Relaxed structures from a DFT study of the reaction SiH4(g) → SiH3* + H* (dissociative adsorption; SiH3 goes to the Al atom and H to the N atom) at two top atoms that surface each other across a trough (bare Al and bare N) on clean AlN(10-10)

They can include metastable forms and reference structures, such as a clean host or a free molecule. Learned potentials proposed many of the starting structures, and made any amorphous part.

A slab (Al48H20N48Si), relaxed in r2SCAN+rVV10 with the first 48 atoms held:
117
Lattice="12.4152 0 0 0 9.9456 0 0 0 25" pbc="T T F"
H 0 4.48 6
H 3.104 4.48 6
H 6.208 4.48 6
H 9.311 4.48 6
H 0 9.453 6
H 3.104 9.453 6
H 6.208 9.453 6
H 9.311 9.453 6
H 0 2.213 6.542
H 3.104 2.213 6.542
H 6.208 2.213 6.542
H 9.311 2.213 6.542
H 0 7.186 6.542
H 3.104 7.186 6.542
H 6.208 7.186 6.542
H 9.311 7.186 6.542
Al 0 0 7.501
Al 3.104 0 7.501
Al 6.208 0 7.501
Al 9.311 0 7.501
N 0 1.898 7.501
N 3.104 1.898 7.501
N 6.208 1.898 7.501
N 9.311 1.898 7.501
Al 0 4.973 7.501
Al 3.104 4.973 7.501
Al 6.208 4.973 7.501
Al 9.311 4.973 7.501
N 0 6.871 7.501
N 3.104 6.871 7.501
N 6.208 6.871 7.501
N 9.311 6.871 7.501
Al 1.552 2.486 8.397
Al 4.656 2.486 8.397
Al 7.76 2.486 8.397
Al 10.863 2.486 8.397
N 1.552 4.385 8.397
N 4.656 4.385 8.397
N 7.76 4.385 8.397
N 10.863 4.385 8.397
Al 1.552 7.459 8.397
Al 4.656 7.459 8.397
Al 7.76 7.459 8.397
Al 10.863 7.459 8.397
N 1.552 9.357 8.397
N 4.656 9.357 8.397
N 7.76 9.357 8.397
N 10.863 9.357 8.397
N 1.554 1.876 10.182
N 4.656 1.875 10.176
N 7.759 1.875 10.176
N 10.861 1.876 10.182
Al 1.552 4.936 10.197
Al 4.655 4.936 10.196
Al 7.76 4.936 10.196
Al 10.863 4.936 10.197
N 1.552 6.848 10.178
N 4.654 6.847 10.176
N 7.761 6.847 10.176
N 10.864 6.848 10.178
Al 1.552 9.912 10.198
Al 4.655 9.913 10.194
Al 7.76 9.913 10.194
Al 10.863 9.912 10.198
Al 0 2.482 11.047
Al 0 7.455 11.045
Al 3.104 7.455 11.044
Al 6.208 7.45 11.039
Al 9.312 7.455 11.044
Al 3.11 2.481 11.054
Al 6.208 2.483 11.05
Al 9.304 2.481 11.055
N 0 4.366 11.09
N 3.103 4.365 11.088
N 6.208 4.368 11.082
N 9.312 4.365 11.088
N 0 9.339 11.091
N 3.105 9.34 11.092
N 6.208 9.334 11.08
N 9.31 9.34 11.092
N 0 1.853 12.884
N 3.112 1.854 12.894
N 6.208 1.853 12.864
N 9.303 1.854 12.894
N 0 6.826 12.88
N 3.103 6.825 12.878
N 6.207 6.825 12.872
N 9.312 6.825 12.878
Al 6.208 9.897 12.937
Al 0 4.925 12.96
Al 3.109 4.922 12.958
Al 6.208 4.922 12.951
Al 9.306 4.922 12.959
Al 0 9.898 12.964
Al 3.107 9.9 12.964
Al 9.308 9.9 12.964
Al 1.555 2.595 13.523
Al 10.86 2.594 13.523
Al 1.553 7.566 13.521
Al 4.658 7.563 13.516
Al 7.757 7.563 13.515
Al 10.862 7.565 13.521
Al 4.669 2.585 13.565
Al 7.747 2.584 13.57
N 1.553 4.344 13.73
N 4.659 4.346 13.726
N 7.756 4.346 13.727
N 10.862 4.344 13.73
N 1.554 9.314 13.734
N 4.663 9.313 13.734
N 7.752 9.312 13.733
N 10.861 9.314 13.734
H 7.446 1.914 15.523
H 5.024 1.934 15.552
Si 6.24 1.524 16.328
H 6.234 0.076 16.578
H 6.267 2.344 17.558

A slab (Al48H20N48Si), relaxed in r2SCAN+rVV10 with the first 48 atoms held:
117
Lattice="12.4152 0 0 0 9.9456 0 0 0 25" pbc="T T F"
H 0 4.48 6
H 3.104 4.48 6
H 6.208 4.48 6
H 9.311 4.48 6
H 0 9.453 6
H 3.104 9.453 6
H 6.208 9.453 6
H 9.311 9.453 6
H 0 2.213 6.542
H 3.104 2.213 6.542
H 6.208 2.213 6.542
H 9.311 2.213 6.542
H 0 7.186 6.542
H 3.104 7.186 6.542
H 6.208 7.186 6.542
H 9.311 7.186 6.542
Al 0 0 7.501
Al 3.104 0 7.501
Al 6.208 0 7.501
Al 9.311 0 7.501
N 0 1.898 7.501
N 3.104 1.898 7.501
N 6.208 1.898 7.501
N 9.311 1.898 7.501
Al 0 4.973 7.501
Al 3.104 4.973 7.501
Al 6.208 4.973 7.501
Al 9.311 4.973 7.501
N 0 6.871 7.501
N 3.104 6.871 7.501
N 6.208 6.871 7.501
N 9.311 6.871 7.501
Al 1.552 2.486 8.397
Al 4.656 2.486 8.397
Al 7.76 2.486 8.397
Al 10.863 2.486 8.397
N 1.552 4.385 8.397
N 4.656 4.385 8.397
N 7.76 4.385 8.397
N 10.863 4.385 8.397
Al 1.552 7.459 8.397
Al 4.656 7.459 8.397
Al 7.76 7.459 8.397
Al 10.863 7.459 8.397
N 1.552 9.357 8.397
N 4.656 9.357 8.397
N 7.76 9.357 8.397
N 10.863 9.357 8.397
N 1.554 1.876 10.179
N 4.656 1.874 10.176
N 7.757 1.877 10.179
N 10.863 1.875 10.178
Al 1.553 4.937 10.197
Al 4.655 4.937 10.196
Al 7.759 4.936 10.196
Al 10.864 4.937 10.198
N 1.552 6.847 10.178
N 4.656 6.847 10.178
N 7.76 6.847 10.178
N 10.864 6.848 10.179
Al 1.552 9.912 10.196
Al 4.656 9.911 10.197
Al 7.759 9.912 10.196
Al 10.863 9.91 10.196
Al 0.001 2.481 11.043
Al 9.31 2.481 11.044
Al 0.001 7.455 11.045
Al 3.104 7.454 11.045
Al 6.208 7.454 11.044
Al 9.311 7.455 11.044
Al 3.109 2.481 11.052
Al 6.202 2.481 11.053
N 0.001 4.366 11.09
N 3.104 4.366 11.089
N 6.207 4.366 11.087
N 9.311 4.366 11.089
N 0 9.339 11.089
N 3.103 9.337 11.088
N 6.208 9.338 11.087
N 9.311 9.339 11.088
N 3.105 1.854 12.878
N 6.204 1.855 12.882
N 9.312 1.853 12.879
N 12.414 1.853 12.879
N 0.001 6.825 12.881
N 3.104 6.823 12.879
N 6.208 6.824 12.879
N 9.312 6.826 12.88
Al 0.002 4.924 12.963
Al 3.111 4.92 12.957
Al 6.202 4.921 12.953
Al 9.309 4.925 12.96
Al 0 9.898 12.96
Al 3.104 9.901 12.957
Al 6.207 9.901 12.958
Al 9.311 9.898 12.96
Al 1.554 2.591 13.515
Al 7.757 2.593 13.516
Al 10.863 2.595 13.522
Al 1.554 7.567 13.521
Al 4.656 7.567 13.519
Al 7.758 7.567 13.52
Al 10.864 7.566 13.523
Al 4.653 2.568 13.591
N 1.556 4.34 13.732
N 4.658 4.341 13.734
N 7.757 4.343 13.732
N 10.863 4.344 13.73
N 1.553 9.316 13.73
N 4.655 9.314 13.728
N 7.758 9.315 13.73
N 10.863 9.315 13.729
H 4.586 1.934 15.4
H 6.094 3.633 16.278
Si 4.791 2.976 16.497
H 3.623 3.87 16.543
H 4.838 2.101 17.696
